Relaxed structures from a DFT study of CCHCHCCCO adsorbed on Ir(211)

They can include metastable forms and reference structures, such as a clean host or a free molecule. Learned potentials proposed many of the starting structures, and made any amorphous part.

A slab (C6H2Ir72O), relaxed in rev-vdW-DF2 with the first 36 atoms held:
81
Lattice="10.5678 0 0 -2.1136 10.3543 0 0 0 25" pbc="T T F"
Ir 9.511 0.863 6
Ir 7.397 2.589 6
Ir 5.284 4.314 6
Ir 3.17 6.04 6
Ir 1.057 7.766 6
Ir -1.057 9.492 6
Ir 3.523 0 6.788
Ir 1.409 1.726 6.788
Ir -0.705 3.451 6.788
Ir 7.75 5.177 6.788
Ir 5.636 6.903 6.788
Ir 3.523 8.629 6.788
Ir 5.988 0.863 7.575
Ir 3.875 2.589 7.575
Ir 1.761 4.314 7.575
Ir -0.352 6.04 7.575
Ir 8.102 7.766 7.575
Ir 5.988 9.492 7.575
Ir 0 0 8.363
Ir 8.454 1.726 8.363
Ir 6.341 3.451 8.363
Ir 4.227 5.177 8.363
Ir 2.114 6.903 8.363
Ir 0 8.629 8.363
Ir 2.466 0.863 9.151
Ir 0.352 2.589 9.151
Ir 8.806 4.314 9.151
Ir 6.693 6.04 9.151
Ir 4.579 7.766 9.151
Ir 2.466 9.492 9.151
Ir 7.045 0 9.938
Ir 4.932 1.726 9.938
Ir 2.818 3.451 9.938
Ir 0.705 5.177 9.938
Ir -1.409 6.903 9.938
Ir 7.045 8.629 9.938
Ir 9.504 0.836 10.696
Ir 7.39 2.573 10.697
Ir 5.263 4.3 10.707
Ir 3.147 6.025 10.718
Ir 1.051 7.755 10.72
Ir -1.064 9.466 10.719
Ir 1.392 1.699 11.453
Ir 9.839 3.44 11.483
Ir 7.737 5.143 11.49
Ir 5.615 6.879 11.454
Ir 3.508 8.611 11.465
Ir 1.393 10.336 11.463
Ir 3.871 2.601 12.249
Ir 5.987 0.868 12.25
Ir 1.745 4.323 12.261
Ir -0.357 6.041 12.261
Ir 8.119 7.753 12.257
Ir 5.984 9.504 12.278
Ir 8.508 1.692 13.017
Ir 6.293 3.47 13.048
Ir 4.212 5.184 13.124
Ir -2.094 10.335 13.127
Ir 2.115 6.909 13.173
Ir 0.012 8.626 13.162
Ir 2.48 0.862 13.781
Ir 0.381 2.533 13.772
Ir 6.636 6.055 13.776
Ir 4.575 7.768 13.781
Ir 2.475 9.485 13.787
Ir 8.68 4.138 13.989
Ir 2.766 3.395 14.506
Ir 6.997 8.562 14.505
Ir 7.116 0.077 14.567
Ir 4.912 1.716 14.614
Ir 0.689 5.076 14.567
Ir 9.061 6.855 14.572
C 6.958 1.932 15.521
C 7.873 3.077 15.57
C -1.046 5.179 15.593
C 5.827 1.816 16.423
C 8.261 3.584 16.836
C 9.125 4.671 16.861
O 5.499 1.844 17.575
H 7.89 3.124 17.756
H 9.485 5.124 17.788

A slab (C6H2Ir72O), relaxed in rev-vdW-DF2 with the first 36 atoms held:
81
Lattice="10.5678 0 0 -2.1136 10.3543 0 0 0 25" pbc="T T F"
Ir 9.511 0.863 6
Ir 7.397 2.589 6
Ir 5.284 4.314 6
Ir 3.17 6.04 6
Ir 1.057 7.766 6
Ir -1.057 9.492 6
Ir 3.523 0 6.788
Ir 1.409 1.726 6.788
Ir -0.705 3.451 6.788
Ir 7.75 5.177 6.788
Ir 5.636 6.903 6.788
Ir 3.523 8.629 6.788
Ir 5.988 0.863 7.575
Ir 3.875 2.589 7.575
Ir 1.761 4.314 7.575
Ir -0.352 6.04 7.575
Ir 8.102 7.766 7.575
Ir 5.988 9.492 7.575
Ir 0 0 8.363
Ir 8.454 1.726 8.363
Ir 6.341 3.451 8.363
Ir 4.227 5.177 8.363
Ir 2.114 6.903 8.363
Ir 0 8.629 8.363
Ir 2.466 0.863 9.151
Ir 0.352 2.589 9.151
Ir 8.806 4.314 9.151
Ir 6.693 6.04 9.151
Ir 4.579 7.766 9.151
Ir 2.466 9.492 9.151
Ir 7.045 0 9.938
Ir 4.932 1.726 9.938
Ir 2.818 3.451 9.938
Ir 0.705 5.177 9.938
Ir -1.409 6.903 9.938
Ir 7.045 8.629 9.938
Ir 9.509 0.862 10.694
Ir 7.383 2.574 10.72
Ir 5.264 4.291 10.715
Ir 3.156 6.028 10.703
Ir 1.026 7.759 10.678
Ir -1.082 9.474 10.711
Ir 1.401 1.705 11.463
Ir 9.85 3.432 11.459
Ir 7.72 5.132 11.475
Ir 5.602 6.869 11.487
Ir 3.511 8.611 11.459
Ir 1.385 10.336 11.459
Ir 6.004 0.859 12.249
Ir 6.006 9.51 12.242
Ir 3.885 2.587 12.259
Ir 1.766 4.298 12.252
Ir -0.334 6.037 12.261
Ir 8.105 7.771 12.252
Ir 10.555 0.005 13.121
Ir 8.448 1.736 13.116
Ir 2.064 6.92 13.077
Ir 0.008 8.629 13.114
Ir 6.381 3.486 13.248
Ir 4.259 5.202 13.327
Ir 2.427 0.806 13.781
Ir 0.309 2.56 13.781
Ir 8.861 4.322 13.811
Ir 6.787 6.08 13.811
Ir 2.422 9.499 13.774
Ir 4.563 7.805 13.923
Ir 9.159 6.871 14.507
Ir 7 8.581 14.498
Ir 4.894 10.282 14.494
Ir 4.895 1.56 14.6
Ir 2.683 3.263 14.585
Ir 0.729 5.13 14.556
C 3.221 6.488 14.622
C 5.615 3.502 15.162
C 4.454 4.346 15.167
C 2.62 5.819 15.774
C 5.929 2.485 16.126
C 3.419 4.638 16.126
H 2.178 6.429 16.571
H 3.421 4.228 17.14
O 6.402 2.241 17.193

A slab (C6H2Ir72O), relaxed in rev-vdW-DF2 with the first 36 atoms held:
81
Lattice="10.5678 0 0 -2.1136 10.3543 0 0 0 25" pbc="T T F"
Ir 9.511 0.863 6
Ir 7.397 2.589 6
Ir 5.284 4.314 6
Ir 3.17 6.04 6
Ir 1.057 7.766 6
Ir -1.057 9.492 6
Ir 3.523 0 6.788
Ir 1.409 1.726 6.788
Ir -0.705 3.451 6.788
Ir 7.75 5.177 6.788
Ir 5.636 6.903 6.788
Ir 3.523 8.629 6.788
Ir 5.988 0.863 7.575
Ir 3.875 2.589 7.575
Ir 1.761 4.314 7.575
Ir -0.352 6.04 7.575
Ir 8.102 7.766 7.575
Ir 5.988 9.492 7.575
Ir 0 0 8.363
Ir 8.454 1.726 8.363
Ir 6.341 3.451 8.363
Ir 4.227 5.177 8.363
Ir 2.114 6.903 8.363
Ir 0 8.629 8.363
Ir 2.466 0.863 9.151
Ir 0.352 2.589 9.151
Ir 8.806 4.314 9.151
Ir 6.693 6.04 9.151
Ir 4.579 7.766 9.151
Ir 2.466 9.492 9.151
Ir 7.045 0 9.938
Ir 4.932 1.726 9.938
Ir 2.818 3.451 9.938
Ir 0.705 5.177 9.938
Ir -1.409 6.903 9.938
Ir 7.045 8.629 9.938
Ir 9.498 0.843 10.71
Ir 7.397 2.588 10.698
Ir 5.267 4.297 10.71
Ir 3.155 6.023 10.726
Ir 1.045 7.751 10.736
Ir -1.07 9.473 10.726
Ir 1.391 1.704 11.444
Ir 5.619 6.881 11.444
Ir 9.843 3.424 11.457
Ir 7.727 5.152 11.457
Ir 3.494 8.614 11.477
Ir 1.401 10.323 11.477
Ir 6.003 0.881 12.238
Ir 3.874 2.576 12.237
Ir -0.359 6.032 12.249
Ir 5.977 9.488 12.237
Ir 1.758 4.331 12.258
Ir 8.119 7.766 12.257
Ir 8.451 1.719 13.133
Ir 6.335 3.447 13.134
Ir 4.212 5.185 13.129
Ir -2.102 10.341 13.13
Ir 2.106 6.917 13.265
Ir 0.016 8.624 13.266
Ir 2.407 0.892 13.774
Ir 0.332 2.536 13.779
Ir 8.76 4.257 13.768
Ir 6.644 6.01 13.779
Ir 4.62 7.714 13.774
Ir 2.516 9.553 13.939
Ir 2.753 3.387 14.491
Ir 0.605 5.022 14.525
Ir 9.027 6.773 14.524
Ir 6.995 8.551 14.491
Ir 4.872 1.831 14.565
Ir 5.046 10.316 14.564
C 0.978 7.668 14.952
C 1.789 8.659 15.543
C 5.5 0.265 15.615
C 0.179 6.698 15.779
C 2.11 9.05 16.848
C 2.985 10.125 16.889
O 0.122 6.62 17.003
H 1.696 8.543 17.723
H 5.471 0.229 17.808

A slab (C6H2Ir72O), relaxed in rev-vdW-DF2 with the first 36 atoms held:
81
Lattice="10.5678 0 0 -2.1136 10.3543 0 0 0 25" pbc="T T F"
Ir 9.511 0.863 6
Ir 7.397 2.589 6
Ir 5.284 4.314 6
Ir 3.17 6.04 6
Ir 1.057 7.766 6
Ir -1.057 9.492 6
Ir 3.523 0 6.788
Ir 1.409 1.726 6.788
Ir -0.705 3.451 6.788
Ir 7.75 5.177 6.788
Ir 5.636 6.903 6.788
Ir 3.523 8.629 6.788
Ir 5.988 0.863 7.575
Ir 3.875 2.589 7.575
Ir 1.761 4.314 7.575
Ir -0.352 6.04 7.575
Ir 8.102 7.766 7.575
Ir 5.988 9.492 7.575
Ir 0 0 8.363
Ir 8.454 1.726 8.363
Ir 6.341 3.451 8.363
Ir 4.227 5.177 8.363
Ir 2.114 6.903 8.363
Ir 0 8.629 8.363
Ir 2.466 0.863 9.151
Ir 0.352 2.589 9.151
Ir 8.806 4.314 9.151
Ir 6.693 6.04 9.151
Ir 4.579 7.766 9.151
Ir 2.466 9.492 9.151
Ir 7.045 0 9.938
Ir 4.932 1.726 9.938
Ir 2.818 3.451 9.938
Ir 0.705 5.177 9.938
Ir -1.409 6.903 9.938
Ir 7.045 8.629 9.938
Ir 9.502 0.854 10.734
Ir 7.384 2.571 10.715
Ir 5.271 4.296 10.713
Ir 3.167 6.037 10.695
Ir 1.04 7.748 10.711
Ir -1.077 9.472 10.723
Ir 7.727 5.159 11.447
Ir 1.379 1.702 11.466
Ir 9.853 3.422 11.459
Ir 5.612 6.892 11.477
Ir 3.513 8.608 11.472
Ir 1.395 10.325 11.452
Ir 1.784 4.33 12.23
Ir 5.985 9.492 12.242
Ir 6.015 0.849 12.261
Ir 3.889 2.589 12.252
Ir -0.351 6.048 12.251
Ir 8.079 7.797 12.3
Ir 6.363 3.425 13.12
Ir 4.234 5.16 13.142
Ir 2.095 6.898 13.138
Ir -0.031 8.642 13.12
Ir 0.004 0.012 13.294
Ir 8.464 1.735 13.268
Ir 2.501 0.858 13.787
Ir 8.799 4.331 13.777
Ir 6.7 5.969 13.759
Ir 4.467 7.629 13.85
Ir 2.389 9.47 13.755
Ir 0.441 2.684 13.857
Ir 4.897 1.643 14.499
Ir 2.855 3.41 14.505
Ir 0.674 5.193 14.503
Ir 9.14 6.805 14.503
Ir 7.084 8.449 14.639
Ir 4.797 10.305 14.607
C 9.502 0.948 14.913
C 5.005 8.502 15.522
C 8.673 0 15.605
C -0.176 1.915 15.607
C 5.992 8.284 16.555
C 6.905 9.392 16.619
O 0.045 2.078 16.778
H 6.056 7.385 17.168
H 7.766 9.466 17.284

A slab (C6H2Ir72O), relaxed in rev-vdW-DF2 with the first 36 atoms held:
81
Lattice="10.5678 0 0 -2.1136 10.3543 0 0 0 25" pbc="T T F"
Ir 9.511 0.863 6
Ir 7.397 2.589 6
Ir 5.284 4.314 6
Ir 3.17 6.04 6
Ir 1.057 7.766 6
Ir -1.057 9.492 6
Ir 3.523 0 6.788
Ir 1.409 1.726 6.788
Ir -0.705 3.451 6.788
Ir 7.75 5.177 6.788
Ir 5.636 6.903 6.788
Ir 3.523 8.629 6.788
Ir 5.988 0.863 7.575
Ir 3.875 2.589 7.575
Ir 1.761 4.314 7.575
Ir -0.352 6.04 7.575
Ir 8.102 7.766 7.575
Ir 5.988 9.492 7.575
Ir 0 0 8.363
Ir 8.454 1.726 8.363
Ir 6.341 3.451 8.363
Ir 4.227 5.177 8.363
Ir 2.114 6.903 8.363
Ir 0 8.629 8.363
Ir 2.466 0.863 9.151
Ir 0.352 2.589 9.151
Ir 8.806 4.314 9.151
Ir 6.693 6.04 9.151
Ir 4.579 7.766 9.151
Ir 2.466 9.492 9.151
Ir 7.045 0 9.938
Ir 4.932 1.726 9.938
Ir 2.818 3.451 9.938
Ir 0.705 5.177 9.938
Ir -1.409 6.903 9.938
Ir 7.045 8.629 9.938
Ir 9.493 0.845 10.719
Ir 7.396 2.581 10.711
Ir 5.278 4.292 10.704
Ir 3.159 6.015 10.719
Ir 1.048 7.747 10.728
Ir -1.068 9.477 10.706
Ir 5.617 6.878 11.447
Ir 1.392 1.697 11.457
Ir 9.843 3.426 11.46
Ir 7.736 5.155 11.458
Ir 3.49 8.607 11.479
Ir 1.412 10.317 11.493
Ir 3.878 2.582 12.239
Ir 5.971 9.497 12.245
Ir 5.994 0.867 12.252
Ir 1.765 4.319 12.256
Ir -0.355 6.043 12.257
Ir 8.117 7.772 12.255
Ir 0 0.002 13.128
Ir 6.334 3.444 13.136
Ir 4.25 5.174 13.117
Ir -0.022 8.649 13.107
Ir 8.45 1.73 13.151
Ir 2.134 6.902 13.191
Ir 2.413 0.859 13.773
Ir 0.344 2.583 13.784
Ir 8.782 4.292 13.791
Ir 6.691 6.03 13.775
Ir 4.628 7.726 13.77
Ir 2.418 9.429 14.001
Ir 2.798 3.372 14.498
Ir 9.076 6.846 14.505
Ir 7.007 8.57 14.498
Ir 4.85 1.764 14.568
Ir 0.626 5.069 14.57
Ir 4.987 10.302 14.565
C 1.955 6.928 15.232
C 5.385 0.178 15.612
C 2.102 8.255 15.63
C 1.795 5.748 16.072
C 2.385 8.775 16.921
C 3.017 9.997 16.915
O 2.037 5.456 17.215
H 5.481 0.159 17.811
H 2.196 8.191 17.826
